Monoclinic Ca2Li2HfSe5 from first principles

This crystal was modelled from Sr2Cu2HfSe5 (C2/m; itself a constructed crystal) by replacing Cu by Li, then replacing Sr by Ca.

How was it computed?
The DFT code relaxed the cell in HSE06, with the DFT code's soft PAW datasets, plane waves to 420 eV, Gaussian smearing of 0.02 eV, and energies, forces and stresses corrected to twice the k-points along each axis by r2SCAN's change. A copy was also relaxed with r2SCAN.

Computing times, on virtual CPUs of a shared AMD EPYC server
Method | k-points | One run
HSE06 | 4×4×4 | 1.7 min on 2 CPUs
r2SCAN | 7×7×7 | 2.2 min on 2 CPUs
r2SCAN+D3(BJ) | 7×7×7 | 92 s on 1 CPU
One run is the wall time to compute the 10-atom cell from scratch, at fixed geometry with those k-points, plus any analysis of its bands, orbitals and charges, which differs between methods. Semilocal runs correct the energies, forces and stresses of HSE06 for a coarse k-mesh, and a single run's time leaves them out.

The HSE06 k-mesh is coarse, which can put its gap about 0.05 eV off.

Where are the atoms?
The crystal is monoclinic (C2/m). Its primitive cell in JSON:
{"lattice_angstrom": [[-3.9293, 0.0, 0.0], [1.9647, 6.7643, 0.0985], [1.9647, 1.4477, -8.5287]], "species": ["Li", "Li", "Se", "Se", "Se", "Se", "Se", "Ca", "Ca", "Hf"], "fractional": [[0.6176, 0.8556, 0.3796], [0.3824, 0.1444, 0.6204], [0.5, 0.5, 0.5], [0.8184, 0.9284, 0.7084], [0.1816, 0.0716, 0.2916], [0.6065, 0.278, 0.935], [0.3935, 0.722, 0.065], [0.8362, 0.4062, 0.2663], [0.1638, 0.5938, 0.7337], [0.0, 0.0, 0.0]]}

What is known of its stability?
At 0 K, HSE06 finds it unstable, with imaginary vibration at the zone centre (down to 63i cm⁻¹), though PBEsol in a DFT program finds no imaginary vibration at the zone centre.

What does the calculation predict?
Property | Method and value
Band gap (eV) | HSE06 gives 1.37, r2SCAN gives 0.93
Formation energy (eV/atom) | HSE06 gives −1.711, r2SCAN gives −1.776
Volume per atom (Å³) | HSE06 gives 22.72, r2SCAN gives 22.67

In HSE06 the gap is indirect. PBEsol in a DFT program disagrees on the band gap, giving 0.42 eV. The hybrid DD-RSH-CAM in a DFT program has no result, as it needs a permittivity, and no sound one was reached.